Relaxed surfaces of AgBTe2 (I-42d)

Miller indices refer to the conventional cell with roughly a = 6.2 Å, c = 10.1 Å. A slab's termination, or an adsorbate's site, needn't be the most stable one. Unless it was free, the lattice is the bulk crystal's, which may come from another functional.

A (102) slab (12 Ag, 12 B and 24 Te atoms), relaxed in r2SCAN with the first 16 atoms held:
48
Lattice="6.1116 0 0 0 16.0486 0 0 0 24.8119" pbc="T T F"
Te 4.584 13.7 11.16
Te 4.978 1.363 11.416
B 0 3.369 11.416
Ag 0 7.382 11.416
Te 4.189 9.388 11.416
Ag 0 11.394 11.416
B 0 15.406 11.416
Te 4.584 5.075 11.671
Te 1.528 3.348 13.141
Ag 3.056 1.042 13.396
B 3.056 5.054 13.396
Te 1.922 7.06 13.396
B 3.056 9.066 13.396
Ag 3.056 13.078 13.396
Te 1.134 15.085 13.396
Te 1.528 10.772 13.652
Te 4.552 2.478 6.921
Te 5.005 6.021 7.249
Te 3.931 13.944 7.311
Te 4.503 9.54 7.745
Ag 5.485 0.071 7.894
B 5.604 4.024 7.959
Ag 5.74 12.03 7.952
B 5.82 7.827 8.242
Ag 3.235 1.517 9.209
Te 1.631 7.856 9.204
Ag 3.175 5.498 9.322
Te 1.097 3.633 9.438
Te 1.902 11.694 9.417
B 3.11 13.696 9.374
B 3.012 9.731 9.495
Te 1.498 15.404 9.636
Te 4.554 9.068 15.176
B 6.068 14.741 15.317
Te 4.153 4.791 15.374
B 0.054 10.776 15.438
Te 4.958 12.778 15.395
Ag 0.119 2.926 15.49
Te 4.687 0.567 15.608
Ag 0.179 6.906 15.603
B 2.764 0.597 16.57
B 2.548 4.4 16.853
Ag 2.429 8.352 16.917
Ag 2.684 12.442 16.86
Te 1.447 14.933 17.067
Te 0.875 10.528 17.501
Te 1.949 2.402 17.563
Te 1.496 5.945 17.891

A (101) slab (6 Ag, 6 B and 12 Te atoms), relaxed in r2SCAN with the first 10 atoms held:
24
Lattice="6.1116 0 0 -3.0558 6.0312 0 0 0 29.2087" pbc="T T F"
Te 1.528 5.029 11.471
Ag 3.056 2.935 12.469
Te 1.134 1.04 13.128
Ag 0 5.176 13.786
Te -1.528 3.081 14.785
B 0 1.386 15.104
Te 1.922 5.523 15.762
B 3.056 3.628 16.421
Te 1.528 1.933 16.74
Ag 0 5.869 17.738
Te 0.668 4.042 7.648
Ag 2.916 5.333 7.87
Ag 2.79 2.62 8.765
Te 1.622 0.211 9.574
B 0.059 4.461 9.804
Te -1.144 2.596 10.478
B -0.014 0.693 11.151
Te -1.941 3.96 18.37
Ag 0.12 2.254 19.097
Te 4.707 0.108 20.003
B 3.035 4.266 20.322
B 2.768 0.458 20.89
Te 1.904 2.475 21.191
Te -1.473 4.867 21.827

A (103) slab (8 Ag, 8 B and 16 Te atoms), relaxed in r2SCAN with the first 12 atoms held:
32
Lattice="6.1116 0 0 -3.0558 10.5394 0 0 0 26.2786" pbc="T T F"
Ag 0 10.447 10.969
Te 1.528 2.221 11.151
B 3.056 3.848 11.723
Te 1.922 5.818 12.1
B 3.056 7.789 12.477
Te 1.528 9.416 13.048
Ag 0 1.19 13.23
Te 4.189 3.16 13.607
Ag 0 5.131 13.984
Te -1.528 7.444 14.167
B 0 9.071 14.738
Te 1.922 0.502 15.115
Te 0.762 3.138 7.391
Ag 2.913 1.645 7.753
Te 1.549 7.686 7.829
Ag 2.403 5.118 8.38
Te 4.99 0.557 9.034
B 2.585 9.001 9.149
B 0.038 2.577 9.452
Te 4.559 4.202 9.987
Ag 0.199 6.436 9.953
Te -1.92 8.433 10.58
B 3.061 2.427 15.459
Te 1.726 4.219 16.115
Ag 3.424 7.453 16.689
Te 0.897 8.424 16.694
B -0.187 3.866 17.036
Te 4.621 2.072 17.149
Ag -2.71 10.495 17.295
B -0.731 7.505 17.905
Te -1.133 5.368 18.296
Te -1.982 8.706 19.203
